Relaxed structures: Pnma BaCu2Se2(101) on P-3m1 Ge2Sb2Te5(0001)

1 cell of BaCu2Se2(101) on 4 of Ge2Sb2Te5(0001), with [010] along [11-20]; the film is strained by +2.4% and +1.6% in the plane and −1.7% along its normal. The learned potential PET-MAD placed the film on the substrate, for up to three pairs of terminations. DFT then relaxed up to 6 Å on each side of the interface, with the rest of the substrate held and the rest of the film rigid, and the same atoms of each slab alone.

The strained slab of Pnma BaCu2Se2(101) alone (16 Ba, 32 Cu and 32 Se atoms), relaxed in r2SCAN+rVV10:
80
Lattice="4.2433 0 0 0 14.6991 0 0 0 40.96" pbc="T T F"
Se 2.098 1.656 6.801
Se 2.121 9.784 7.25
Cu 4.217 0.841 7.557
Ba 4.223 3.873 7.952
Cu 2.103 7.702 8.256
Cu 4.242 9.656 8.365
Ba 2.108 12.445 8.872
Se 4.229 6.78 9.091
Cu 2.105 1.344 9.284
Se 4.229 0.016 9.801
Se 2.107 3.627 10.49
Se 4.232 10.751 10.775
Cu 4.239 5.144 10.976
Ba 2.11 8.082 11.275
Cu 4.227 13.039 11.682
Cu 2.108 11.371 12.085
Ba 4.23 1.776 12.439
Cu 2.106 4.767 12.701
Se 2.107 13.737 12.878
Se 4.229 6.181 13.183
Se 2.108 9.732 13.959
Cu 4.232 8.461 14.171
Se 2.109 3.022 14.52
Ba 4.229 12.021 14.889
Cu 2.11 0.336 14.965
Cu 4.232 3.055 15.724
Ba 2.112 6.064 15.803
Se 4.232 0.367 16.168
Cu 2.111 9.628 16.523
Se 4.231 8.358 16.732
Se 2.107 11.912 17.504
Se 4.232 4.352 17.807
Cu 4.228 13.315 17.991
Ba 2.109 1.616 18.257
Cu 4.228 6.742 18.615
Cu 2.109 4.891 19.079
Ba 4.23 10.023 19.442
Cu 2.106 13.014 19.705
Se 2.107 7.284 19.881
Se 4.229 14.427 20.186
Se 2.108 3.28 20.962
Cu 4.232 2.009 21.175
Se 2.109 11.268 21.523
Ba 4.229 5.569 21.892
Cu 2.11 8.582 21.969
Cu 4.232 11.301 22.728
Ba 2.112 14.31 22.807
Se 4.232 8.613 23.172
Cu 2.111 3.175 23.527
Se 4.231 1.906 23.736
Se 2.107 5.46 24.508
Se 4.232 12.598 24.81
Cu 4.228 6.862 24.994
Ba 2.109 9.862 25.261
Cu 4.228 0.289 25.619
Cu 2.109 13.137 26.082
Ba 4.23 3.57 26.446
Cu 2.106 6.561 26.708
Se 2.107 0.832 26.885
Se 4.229 7.975 27.19
Se 2.108 11.526 27.966
Cu 4.232 10.255 28.178
Se 2.109 4.815 28.527
Ba 4.229 13.815 28.896
Cu 2.11 2.129 28.973
Cu 4.233 4.847 29.8
Ba 2.11 7.851 29.761
Se 4.231 2.151 30.178
Cu 2.111 11.332 30.472
Se 4.231 10.086 30.684
Se 2.106 13.535 31.54
Cu 4.237 0.389 31.903
Se 4.232 6.017 31.994
Ba 2.109 3.39 32.316
Cu 4.226 8.564 32.694
Cu 2.108 7.071 32.804
Ba 4.229 11.726 33.335
Cu 2.115 0.353 33.474
Se 2.105 9.204 33.862
Se 4.238 1.256 34.154

The interface (16 Ba, 32 Cu, 16 Ge, 16 Sb, 32 Se and 40 Te atoms), relaxed in r2SCAN+rVV10:
152
Lattice="4.2433 0 0 0 14.6991 0 0 0 76.8" pbc="T T F"
Te 2.125 1.227 7.798
Te 0.003 4.902 7.798
Te 2.125 8.577 7.798
Te 0.003 12.251 7.798
Sb 0.006 0.004 9.504
Sb 2.127 3.679 9.504
Sb 0.006 7.353 9.504
Sb 2.127 11.028 9.504
Te 0.002 2.452 11.52
Te 2.124 6.127 11.52
Te 0.002 9.802 11.52
Te 2.124 13.476 11.52
Ge 2.122 1.225 13.18
Ge 0 4.9 13.18
Ge 2.122 8.575 13.18
Ge 0 12.249 13.18
Te 0 0 14.898
Te 2.122 3.675 14.898
Te 0 7.349 14.898
Te 2.122 11.024 14.898
Ge 0 2.45 16.617
Ge 2.122 6.125 16.617
Ge 0 9.799 16.617
Ge 2.122 13.474 16.617
Te 2.122 1.225 18.276
Te 0 4.9 18.276
Te 2.122 8.575 18.276
Te 0 12.249 18.276
Sb 0 0 20.306
Sb 2.122 3.675 20.306
Sb 0 7.349 20.306
Sb 2.122 11.024 20.306
Te 0 2.45 22.008
Te 2.122 6.125 22.008
Te 0 9.799 22.008
Te 2.122 13.474 22.008
Te 2.122 1.225 25.119
Te 0 4.9 25.119
Te 2.122 8.575 25.119
Te 0 12.249 25.119
Sb 0 0 26.821
Sb 2.122 3.675 26.821
Sb 0 7.349 26.821
Sb 2.122 11.024 26.821
Te 0 2.45 28.851
Te 2.122 6.125 28.851
Te 0 9.799 28.851
Te 2.122 13.474 28.851
Ge 2.122 1.225 30.51
Ge 0 4.9 30.51
Ge 2.122 8.575 30.51
Ge 0 12.249 30.51
Te 0 0 32.229
Te 2.122 3.675 32.229
Te 0 7.349 32.229
Te 2.122 11.024 32.229
Ge 0 2.45 33.947
Ge 2.122 6.125 33.947
Ge 0 9.799 33.947
Ge 2.122 13.474 33.947
Te 2.111 1.189 35.551
Te 0.006 4.937 35.646
Te 2.129 8.551 35.641
Te 4.22 12.218 35.651
Sb 0.002 0.046 37.543
Sb 2.134 3.63 37.638
Sb 4.237 7.285 37.601
Sb 2.108 11.082 37.749
Te 2.135 5.962 39.294
Te 2.111 13.574 39.256
Te 0.012 2.438 39.368
Te 4.198 9.914 39.566
Se 1.964 7.849 41.879
Cu 4.083 8.987 42.12
Se 4.09 14.679 42.088
Ba 1.955 12.077 42.454
Cu 4.088 2.16 43.008
Cu 1.968 0.65 43.181
Ba 4.08 5.834 43.531
Se 1.963 3.197 43.835
Cu 1.949 8.862 44.013
Se 4.075 10.305 44.298
Se 1.958 13.754 45.162
Cu 4.079 12.515 45.348
Se 1.957 7.047 45.712
Cu 1.957 4.339 46.042
Ba 4.079 1.326 46.051
Cu 4.079 7.044 46.886
Ba 1.959 10.054 46.965
Se 4.079 4.356 47.33
Cu 1.958 13.617 47.685
Se 4.078 12.348 47.894
Se 1.954 1.203 48.666
Se 4.079 8.341 48.968
Cu 4.075 2.606 49.152
Ba 1.956 5.605 49.419
Cu 4.075 10.731 49.777
Cu 1.956 8.88 50.24
Ba 4.077 14.012 50.604
Cu 1.952 2.304 50.867
Se 1.954 11.274 51.043
Se 4.076 3.718 51.348
Se 1.955 7.269 52.124
Cu 4.079 5.998 52.337
Se 1.956 0.558 52.685
Ba 4.076 9.558 53.054
Cu 1.957 12.572 53.131
Cu 4.079 0.592 53.89
Ba 1.959 3.601 53.969
Se 4.079 12.603 54.333
Cu 1.958 7.165 54.689
Se 4.078 5.895 54.898
Se 1.954 9.449 55.67
Se 4.079 1.889 55.972
Cu 4.075 10.852 56.156
Ba 1.956 13.851 56.423
Cu 4.075 4.279 56.78
Cu 1.956 2.427 57.244
Ba 4.077 7.559 57.608
Cu 1.952 10.55 57.87
Se 1.954 4.821 58.047
Se 4.076 11.964 58.352
Se 1.955 0.816 59.128
Cu 4.079 14.245 59.34
Se 1.956 8.805 59.689
Ba 4.076 3.106 60.058
Cu 1.957 6.119 60.134
Cu 4.079 8.838 60.893
Ba 1.959 11.847 60.972
Se 4.079 6.15 61.337
Cu 1.958 0.712 61.693
Se 4.078 14.142 61.901
Se 1.954 2.997 62.673
Se 4.079 10.135 62.976
Cu 4.075 4.399 63.16
Ba 1.956 7.399 63.427
Cu 4.075 12.525 63.784
Cu 1.955 10.786 64.164
Ba 4.071 1.099 64.574
Cu 1.951 4.024 64.897
Se 1.956 13.098 65.09
Se 4.077 5.535 65.354
Se 1.957 9.128 66.08
Cu 4.077 7.796 66.539
Se 1.94 2.383 66.774
Ba 4.081 11.376 66.985
Cu 1.971 14.166 67.429
Cu 4.051 1.487 67.62
Ba 1.956 5.31 67.873
Cu 1.952 8.38 68.356
Se 4.093 14.07 68.573
Se 4.077 7.504 69.055

The strained slab of Pnma BaCu2Se2(101) alone (16 Ba, 32 Cu and 32 Se atoms), relaxed in r2SCAN+rVV10:
80
Lattice="4.2433 0 0 0 14.6991 0 0 0 40.96" pbc="T T F"
Se 1.948 7.929 6.783
Se 4.065 14.681 7.091
Cu 4.07 8.792 7.506
Ba 1.944 12.167 7.628
Cu 4.064 2.098 8.149
Cu 1.942 0.65 8.246
Ba 4.066 5.806 8.628
Se 1.943 3.176 8.955
Cu 1.946 8.767 9.027
Se 4.065 10.349 9.422
Se 1.944 13.796 10.274
Cu 4.066 12.555 10.481
Se 1.945 7.049 10.793
Cu 1.944 4.348 11.147
Ba 4.065 1.347 11.169
Cu 4.066 7.053 11.987
Ba 1.946 10.062 12.067
Se 4.066 4.365 12.431
Cu 1.945 13.626 12.787
Se 4.065 12.356 12.995
Se 1.942 1.211 13.768
Se 4.066 8.35 14.07
Cu 4.063 2.614 14.254
Ba 1.943 5.613 14.521
Cu 4.062 10.74 14.878
Cu 1.943 8.888 15.342
Ba 4.064 14.021 15.706
Cu 1.94 2.312 15.968
Se 1.941 11.282 16.145
Se 4.064 3.726 16.449
Se 1.942 7.277 17.226
Cu 4.066 6.006 17.438
Se 1.943 0.567 17.787
Ba 4.063 9.567 18.156
Cu 1.944 12.58 18.232
Cu 4.066 0.6 18.991
Ba 1.946 3.609 19.07
Se 4.066 12.611 19.435
Cu 1.945 7.173 19.79
Se 4.065 5.904 19.999
Se 1.942 9.458 20.771
Se 4.066 1.897 21.074
Cu 4.063 10.86 21.258
Ba 1.943 13.86 21.524
Cu 4.062 4.287 21.882
Cu 1.943 2.436 22.346
Ba 4.064 7.568 22.709
Cu 1.94 10.559 22.972
Se 1.941 4.83 23.148
Se 4.064 11.973 23.453
Se 1.942 0.825 24.229
Cu 4.066 14.253 24.442
Se 1.943 8.813 24.791
Ba 4.063 3.114 25.159
Cu 1.944 6.127 25.236
Cu 4.066 8.847 25.995
Ba 1.946 11.856 26.074
Se 4.066 6.158 26.438
Cu 1.945 0.721 26.794
Se 4.065 14.15 27.003
Se 1.942 3.005 27.775
Se 4.066 10.143 28.077
Cu 4.063 4.408 28.261
Ba 1.943 7.407 28.528
Cu 4.062 12.534 28.886
Cu 1.942 10.794 29.265
Ba 4.059 1.107 29.675
Cu 1.938 4.032 29.999
Se 1.943 13.106 30.191
Se 4.064 5.544 30.455
Se 1.944 9.136 31.181
Cu 4.064 7.805 31.64
Se 1.927 2.392 31.876
Ba 4.068 11.384 32.086
Cu 1.958 14.175 32.531
Cu 4.038 1.496 32.721
Ba 1.943 5.318 32.974
Cu 1.94 8.388 33.457
Se 4.08 14.078 33.674
Se 4.064 7.512 34.156

The interface (16 Ba, 32 Cu, 16 Ge, 16 Sb, 32 Se and 40 Te atoms), relaxed in r2SCAN+rVV10:
152
Lattice="4.2433 0 0 0 14.6991 0 0 0 76.8" pbc="T T F"
Te 2.125 1.227 7.276
Te 0.003 4.902 7.276
Te 2.125 8.577 7.276
Te 0.003 12.251 7.276
Sb 0.006 0.004 8.982
Sb 2.127 3.679 8.982
Sb 0.006 7.353 8.982
Sb 2.127 11.028 8.982
Te 0.002 2.452 10.998
Te 2.124 6.127 10.998
Te 0.002 9.802 10.998
Te 2.124 13.476 10.998
Ge 2.122 1.225 12.657
Ge 0 4.9 12.657
Ge 2.122 8.575 12.657
Ge 0 12.249 12.657
Te 0 0 14.376
Te 2.122 3.675 14.376
Te 0 7.349 14.376
Te 2.122 11.024 14.376
Ge 0 2.45 16.095
Ge 2.122 6.125 16.095
Ge 0 9.799 16.095
Ge 2.122 13.474 16.095
Te 2.122 1.225 17.754
Te 0 4.9 17.754
Te 2.122 8.575 17.754
Te 0 12.249 17.754
Sb 0 0 19.784
Sb 2.122 3.675 19.784
Sb 0 7.349 19.784
Sb 2.122 11.024 19.784
Te 0 2.45 21.486
Te 2.122 6.125 21.486
Te 0 9.799 21.486
Te 2.122 13.474 21.486
Te 2.122 1.225 24.596
Te 0 4.9 24.596
Te 2.122 8.575 24.596
Te 0 12.249 24.596
Sb 0 0 26.299
Sb 2.122 3.675 26.299
Sb 0 7.349 26.299
Sb 2.122 11.024 26.299
Te 0 2.45 28.328
Te 2.122 6.125 28.328
Te 0 9.799 28.328
Te 2.122 13.474 28.328
Ge 2.122 1.225 29.988
Ge 0 4.9 29.988
Ge 2.122 8.575 29.988
Ge 0 12.249 29.988
Te 0 0 31.706
Te 2.122 3.675 31.706
Te 0 7.349 31.706
Te 2.122 11.024 31.706
Ge 0 2.45 33.425
Ge 2.122 6.125 33.425
Ge 0 9.799 33.425
Ge 2.122 13.474 33.425
Te 2.119 1.181 35.046
Te 4.241 4.912 35.142
Te 2.12 8.56 35.135
Te 4.241 12.249 35.063
Sb 4.24 0.067 37.036
Sb 2.119 3.643 37.143
Sb 4.242 7.25 37.114
Sb 2.119 11.102 37.129
Te 4.24 2.416 38.846
Te 2.119 5.973 38.837
Te 2.118 13.575 38.768
Te 4.238 9.931 38.894
Se 2.11 8.093 41.141
Cu 4.231 8.842 41.689
Ba 2.108 11.548 41.689
Se 4.23 13.977 42.446
Cu 2.108 0.429 42.617
Se 2.119 2.816 43.266
Se 4.229 10.024 43.814
Cu 0.003 3.719 44.007
Ba 2.104 7.192 44.145
Cu 4.224 12.418 44.378
Cu 2.108 10.58 44.97
Ba 4.229 0.834 45.328
Cu 2.126 3.794 45.522
Se 2.105 12.946 45.74
Se 4.224 5.373 45.902
Se 2.105 8.893 46.81
Cu 4.229 7.622 47.023
Se 2.106 2.182 47.371
Ba 4.226 11.182 47.74
Cu 2.107 14.195 47.817
Cu 4.229 2.215 48.576
Ba 2.109 5.225 48.655
Se 4.229 14.226 49.019
Cu 2.108 8.789 49.375
Se 4.228 7.519 49.584
Se 2.104 11.073 50.356
Se 4.229 3.512 50.658
Cu 4.226 12.476 50.842
Ba 2.106 0.776 51.109
Cu 4.225 5.902 51.466
Cu 2.106 4.051 51.93
Ba 4.227 9.183 52.294
Cu 2.103 12.174 52.556
Se 2.104 6.445 52.733
Se 4.226 13.588 53.038
Se 2.105 2.44 53.814
Cu 4.229 1.169 54.026
Se 2.106 10.428 54.375
Ba 4.226 4.729 54.744
Cu 2.107 7.742 54.82
Cu 4.229 10.462 55.579
Ba 2.109 13.471 55.659
Se 4.229 7.774 56.023
Cu 2.108 2.336 56.379
Se 4.228 1.066 56.587
Se 2.104 4.62 57.359
Se 4.229 11.759 57.662
Cu 4.226 6.023 57.846
Ba 2.106 9.023 58.113
Cu 4.225 14.149 58.47
Cu 2.106 12.297 58.934
Ba 4.227 2.731 59.297
Cu 2.103 5.721 59.56
Se 2.104 14.691 59.737
Se 4.226 7.135 60.041
Se 2.105 10.686 60.818
Cu 4.229 9.415 61.03
Se 2.106 3.976 61.379
Ba 4.226 12.976 61.748
Cu 2.107 1.29 61.824
Cu 4.229 4.009 62.583
Ba 2.109 7.018 62.662
Se 4.229 1.321 63.027
Cu 2.108 10.582 63.382
Se 4.228 9.313 63.591
Se 2.103 12.78 64.553
Se 4.228 5.241 64.664
Cu 4.218 14.33 64.826
Ba 2.105 2.647 65.041
Cu 4.224 7.628 65.352
Cu 2.104 5.738 65.966
Ba 4.226 10.93 66.398
Cu 2.096 14.47 66.371
Se 2.105 8.169 66.546
Se 4.221 0.716 67.071
Cu 4.228 3.076 67.715
Se 2.104 4.242 67.967
Ba 4.226 6.668 68.554
Cu 2.11 9.361 68.706
Se 4.233 9.823 69.538

The strained slab of Pnma BaCu2Se2(101) alone (16 Ba, 32 Cu and 32 Se atoms), relaxed in r2SCAN+rVV10:
80
Lattice="4.2433 0 0 0 14.6991 0 0 0 43.2" pbc="T T F"
Se 2.103 8.356 7.275
Cu 4.225 8.817 8.053
Ba 2.102 11.518 8.232
Se 4.223 13.95 8.851
Cu 2.102 0.402 9.087
Se 2.103 2.775 9.713
Se 4.225 10.028 10.252
Cu 4.225 3.703 10.431
Ba 2.102 7.276 10.398
Cu 4.22 12.427 10.832
Cu 2.103 10.578 11.428
Ba 4.223 0.843 11.744
Cu 2.102 3.838 11.939
Se 2.1 12.955 12.147
Se 4.223 5.412 12.246
Se 2.101 8.884 13.211
Cu 4.225 7.613 13.423
Se 2.102 2.173 13.772
Ba 4.222 11.173 14.141
Cu 2.103 14.186 14.217
Cu 4.225 2.206 14.976
Ba 2.105 5.216 15.056
Se 4.225 14.217 15.42
Cu 2.104 8.779 15.775
Se 4.224 7.51 15.984
Se 2.1 11.064 16.756
Se 4.225 3.503 17.059
Cu 4.221 12.467 17.243
Ba 2.102 0.767 17.51
Cu 4.221 5.893 17.867
Cu 2.102 4.042 18.331
Ba 4.223 9.174 18.694
Cu 2.098 12.165 18.957
Se 2.1 6.436 19.134
Se 4.222 13.579 19.438
Se 2.101 2.431 20.214
Cu 4.225 1.16 20.427
Se 2.102 10.419 20.776
Ba 4.222 4.72 21.145
Cu 2.103 7.733 21.221
Cu 4.225 10.453 21.98
Ba 2.105 13.462 22.059
Se 4.225 7.765 22.424
Cu 2.104 2.327 22.779
Se 4.224 1.057 22.988
Se 2.1 4.611 23.76
Se 4.225 11.749 24.062
Cu 4.221 6.014 24.246
Ba 2.102 9.014 24.513
Cu 4.221 14.14 24.871
Cu 2.102 12.288 25.334
Ba 4.223 2.721 25.698
Cu 2.098 5.712 25.961
Se 2.1 14.682 26.137
Se 4.222 7.126 26.442
Se 2.101 10.677 27.218
Cu 4.225 9.406 27.431
Se 2.102 3.967 27.779
Ba 4.222 12.966 28.148
Cu 2.103 1.281 28.225
Cu 4.225 4 28.984
Ba 2.105 7.009 29.063
Se 4.225 1.312 29.427
Cu 2.104 10.573 29.783
Se 4.224 9.304 29.992
Se 2.099 12.771 30.953
Se 4.224 5.232 31.065
Cu 4.214 14.321 31.227
Ba 2.101 2.638 31.441
Cu 4.22 7.619 31.753
Cu 2.099 5.729 32.367
Ba 4.221 10.921 32.799
Cu 2.092 14.461 32.771
Se 2.1 8.16 32.947
Se 4.216 0.707 33.471
Cu 4.224 3.067 34.115
Se 2.1 4.233 34.367
Ba 4.222 6.659 34.955
Cu 2.106 9.352 35.107
Se 4.229 9.814 35.938
